Relaxed structures from a DFT study of interstitial F in amorphous Ga-Zn oxide (Ga:Zn = 2:1)

They can include metastable forms and reference structures, such as a clean host or a free molecule. Learned potentials proposed many of the starting structures, and made any amorphous part.

A periodic cell (FGa48O96Zn24, charge -1), relaxed in r2SCAN:
169
Lattice="12.9388 0 0 0 12.9388 0 0 0 12.9388" pbc="T T T"
O 7.427 1.223 0.086
Zn 0.365 2.917 0.088
O 3.797 5.347 0.073
O 1.265 8.768 0.122
Ga 5.428 4.445 0.181
O 4.316 8.275 0.217
Zn 3.76 12.699 0.43
Ga 9.181 0.89 0.572
O 8.822 4.915 0.675
Zn 10.385 3.715 0.848
Ga 5.154 9.804 0.818
O 6.954 9.471 0.851
O 11.771 10.15 1.039
O 6.09 5.931 1.08
Ga 0.942 7.316 1.211
O 5.281 2.988 1.253
Ga 9.968 6.255 1.31
Ga 4.364 6.792 1.311
O 1.851 12.405 1.273
Ga 6.237 1.445 1.455
O 10.388 1.968 1.532
Ga 10.545 11.59 1.563
O 5.025 0.121 1.752
O 9.707 7.95 1.781
O 0.378 2.516 1.973
O 8.95 12.623 2.043
O 2.552 7.047 2.074
Zn 8.222 9.11 2.246
O 12.046 12.558 2.243
O 12.473 7.478 2.347
Ga 11.239 8.891 2.342
O 10.772 4.982 2.395
Ga 11.851 1.445 2.5
O 4.765 9.832 2.586
O 9.796 10.3 2.712
Ga 0.799 11.901 2.714
O 2.99 4.129 2.8
Zn 6.595 5.542 2.918
O 7.111 1.461 3.145
O 1.158 10.075 3.123
Zn 4.547 3.144 3.218
Ga 1.278 3.545 3.205
O 4.783 6.573 3.23
Zn 3.037 10.076 3.201
Ga 2.69 5.844 3.487
Ga 7.921 12.762 3.547
O 8.294 6.146 3.612
O 0.879 5.27 3.655
Zn 4.763 12.846 3.698
Ga 9.612 4.89 3.854
O 6.07 4.06 4.013
O 7.38 8.991 3.966
Zn 12.395 6.45 4.122
Ga 5.866 10.015 4.112
O 6.468 11.758 4.101
O 11.548 9.193 4.214
O 11.883 1.659 4.311
O 4.515 1.649 4.418
O 8.97 3.257 4.365
O 3.517 11.524 4.365
O 1.018 12.647 4.375
Ga 7.152 2.73 4.552
Zn 9.933 10.14 4.602
Ga 0.379 9.283 4.668
O 1.458 2.789 4.875
O 9.04 0.239 4.962
O 10.829 5.703 5.033
Ga 4.787 7.15 4.985
Zn 7.813 7.436 4.999
Zn 10.157 1.884 5.07
O 4.714 8.992 5.221
Ga 0.516 1.22 5.288
O 3.159 6.269 5.27
O 0.682 7.582 5.313
Ga 2.282 11.702 5.71
O 6.232 6.752 6.02
O 0.932 10.406 6.006
Zn 3.709 1.708 6.086
O 9.038 10.616 6.124
O 7.168 2.244 6.385
O 9.204 7.85 6.431
O 2.069 0.477 6.548
Ga 9.881 6.136 6.506
Ga 1.859 6.672 6.548
Ga 1.237 3.578 6.585
O 8.346 5.095 6.595
Ga 8.994 12.396 6.607
O 10.318 2.408 6.917
O 0.104 2.142 6.984
O 0.582 5.263 7.015
O 2.968 3.216 7.098
Zn 8.69 3.279 7.096
Zn 4.168 9.236 7.103
O 3.435 10.992 7.118
Ga 6.778 5.682 7.412
O 4.771 0.784 7.506
Ga 9.167 9.368 7.479
O 10.519 12.702 7.55
O 2.432 8.16 7.566
Zn 0.92 9.33 7.598
O 7.508 12.567 7.707
Ga 6.518 1.234 7.797
Ga 11.456 1.433 7.949
O 10.626 5.62 8.109
O 5.69 4.441 8.212
O 2.966 5.756 8.158
Ga 1.468 0.778 8.316
Ga 4.076 12.225 8.29
Ga 3.846 4.184 8.383
Ga 12.443 5.924 8.439
O 12.756 7.703 8.38
O 10.671 9.931 8.373
O 12.749 0.102 8.496
O 4.875 8.095 8.521
O 7.693 9.704 8.512
Ga 11.609 11.583 8.68
O 7.613 6.581 8.847
F 8.444 3.491 9.038
Ga 3.311 7.316 9.082
O 0.136 10.316 9.057
Ga 7.205 11.372 9.127
Zn 6.631 8.212 9.252
O 2.592 12.589 9.318
O 1.538 2.241 9.443
Ga 9.325 6.157 9.397
Ga 11.753 8.828 9.441
O 5.341 11.413 9.394
O 6.628 1.673 9.592
O 11.386 2.165 9.744
Zn 6.141 3.5 9.946
O 10.217 7.681 9.879
Zn 1.699 10.993 10.043
O 4.061 3.378 10.089
O 12.674 5.171 10.109
Zn 0.052 3.222 10.188
O 10.984 12.098 10.341
O 3.116 9.653 10.402
Zn 9.86 3.208 10.462
O 7.893 11.995 10.67
Ga 2.764 2.296 10.835
O 9.422 5.022 10.827
O 2.729 6.831 10.775
Ga 4.767 10.354 10.821
O 6.209 9.188 10.919
Zn 7.649 0.938 11.045
Ga 11.192 0.733 11.247
O 11.84 8.996 11.291
Zn 9.561 11.302 11.348
O 9.565 1.655 11.615
O 6.544 4.405 11.63
O 1.705 3.622 11.724
Ga 10.165 8.073 11.704
O 0.779 11.335 11.746
Ga 2.361 5.379 11.888
Ga 12.181 5.564 11.886
O 8.254 7.229 11.902
Zn 2.796 8.463 11.922
O 2.759 0.882 12.041
Ga 8.036 5.412 12.045
O 9.202 9.6 12.059
O 12.763 1.174 12.168
Ga 7.502 8.891 12.162
O 11.724 3.86 12.373
Ga 12.866 9.902 12.515
O 4.583 11.07 12.534
Ga 1.164 12.92 12.556
O 10.994 6.712 12.681
O 0.824 5.97 12.815
O 10.306 12.447 12.839

A periodic cell (FGa48O96Zn24, charge -1), relaxed in HSE06:
169
Lattice="12.9388 0 0 0 12.9388 0 0 0 12.9388" pbc="T T T"
O 7.439 1.215 0.101
Zn 0.366 2.915 0.085
O 3.798 5.341 0.065
O 1.26 8.753 0.111
Ga 5.429 4.447 0.187
O 4.315 8.273 0.231
Zn 3.766 12.697 0.431
Ga 9.188 0.881 0.588
O 8.827 4.921 0.651
O 6.961 9.452 0.843
Ga 5.167 9.794 0.82
Zn 10.383 3.714 0.851
O 11.773 10.145 1.038
O 6.073 5.926 1.095
Ga 0.944 7.309 1.205
O 5.294 2.991 1.253
Ga 9.967 6.256 1.29
Ga 4.357 6.784 1.311
O 1.853 12.416 1.279
Ga 6.245 1.45 1.46
O 10.397 1.964 1.53
Ga 10.554 11.589 1.572
O 5.025 0.141 1.75
O 9.716 7.943 1.783
O 0.377 2.525 1.976
O 2.549 7.027 2.064
O 8.964 12.629 2.068
Zn 8.23 9.104 2.244
O 12.057 12.557 2.241
O 12.478 7.478 2.338
Ga 11.244 8.888 2.337
O 10.748 4.988 2.389
Ga 11.86 1.442 2.494
O 4.777 9.846 2.585
O 9.803 10.297 2.708
Ga 0.809 11.909 2.722
O 2.988 4.126 2.814
Zn 6.582 5.541 2.932
O 1.171 10.086 3.127
O 7.111 1.463 3.155
Zn 4.545 3.134 3.221
Ga 1.277 3.549 3.208
O 4.768 6.577 3.237
Zn 3.052 10.088 3.212
Ga 2.693 5.841 3.488
O 8.279 6.145 3.625
Ga 7.921 12.768 3.557
O 0.883 5.271 3.655
Zn 4.769 12.848 3.698
Ga 9.603 4.901 3.854
O 6.067 4.05 4.017
O 7.384 8.993 3.964
Zn 12.401 6.453 4.122
Ga 5.876 10.014 4.108
O 6.474 11.755 4.1
O 11.563 9.2 4.202
O 11.882 1.645 4.302
O 4.506 1.645 4.425
O 8.966 3.268 4.373
O 3.507 11.539 4.367
O 1.008 12.65 4.385
Ga 7.153 2.732 4.559
Zn 9.956 10.152 4.599
Ga 0.388 9.288 4.66
O 1.439 2.797 4.876
O 9.032 0.241 4.975
O 10.818 5.718 5.027
Ga 4.782 7.152 4.988
Zn 7.803 7.443 5.009
Zn 10.158 1.883 5.057
O 4.728 8.992 5.221
Ga 0.512 1.227 5.288
O 3.15 6.286 5.266
O 0.679 7.591 5.317
Ga 2.28 11.71 5.714
O 6.222 6.741 6.021
O 0.944 10.4 6.001
Zn 3.711 1.704 6.099
O 9.068 10.627 6.126
O 7.167 2.245 6.392
O 9.2 7.857 6.437
O 2.07 0.481 6.549
Ga 9.879 6.146 6.502
Ga 1.855 6.677 6.546
Ga 1.234 3.577 6.587
O 8.351 5.103 6.608
Ga 8.984 12.401 6.617
O 10.335 2.408 6.9
O 0.106 2.145 6.981
O 0.59 5.265 7.025
O 2.964 3.226 7.093
Zn 8.704 3.278 7.076
Zn 4.156 9.242 7.099
O 3.444 11.005 7.113
Ga 6.78 5.681 7.414
O 4.771 0.788 7.523
Ga 9.169 9.378 7.477
O 2.423 8.155 7.572
Zn 0.906 9.326 7.593
O 10.469 12.713 7.608
O 7.488 12.568 7.701
Ga 6.515 1.24 7.807
Ga 11.448 1.428 7.945
O 10.626 5.642 8.101
O 2.974 5.757 8.15
O 5.689 4.449 8.219
Ga 1.457 0.766 8.31
Ga 4.074 12.228 8.295
O 12.739 0.083 8.43
Ga 3.848 4.186 8.373
Ga 12.44 5.929 8.436
O 12.749 7.705 8.386
O 10.668 9.933 8.381
O 4.864 8.104 8.523
O 7.691 9.716 8.499
Ga 11.596 11.586 8.694
O 7.613 6.59 8.839
F 8.472 3.423 9.02
Ga 3.312 7.308 9.074
O 0.131 10.315 9.058
Ga 7.197 11.377 9.12
Zn 6.623 8.224 9.239
O 2.58 12.581 9.308
O 1.528 2.219 9.444
Ga 9.323 6.17 9.389
Ga 11.755 8.833 9.444
O 5.338 11.419 9.402
O 6.617 1.672 9.603
O 11.398 2.151 9.742
O 10.222 7.68 9.878
Zn 6.108 3.493 9.958
O 4.042 3.372 10.074
O 12.664 5.17 10.102
Zn 1.695 10.988 10.054
Zn 0.055 3.225 10.175
Zn 9.86 3.192 10.45
O 3.125 9.669 10.425
O 11.013 12.095 10.367
O 7.903 11.996 10.651
Ga 2.754 2.292 10.829
O 9.397 5.009 10.794
O 2.739 6.824 10.768
Ga 4.775 10.361 10.83
O 6.213 9.191 10.918
Zn 7.646 0.929 11.054
Ga 11.196 0.737 11.254
O 11.841 8.994 11.291
Zn 9.559 11.308 11.355
O 9.573 1.647 11.619
O 6.536 4.41 11.636
O 1.705 3.624 11.713
Ga 10.168 8.072 11.695
O 0.787 11.328 11.765
Ga 2.365 5.377 11.884
Ga 12.187 5.559 11.882
O 8.254 7.222 11.894
Zn 2.803 8.457 11.921
O 2.756 0.88 12.035
Ga 8.038 5.407 12.025
O 9.2 9.591 12.039
O 12.764 1.165 12.18
Ga 7.507 8.882 12.153
O 11.729 3.865 12.377
Ga 12.867 9.895 12.518
O 4.604 11.067 12.546
Ga 1.168 12.917 12.562
O 10.99 6.703 12.662
O 0.827 5.97 12.803
O 10.295 12.438 12.855
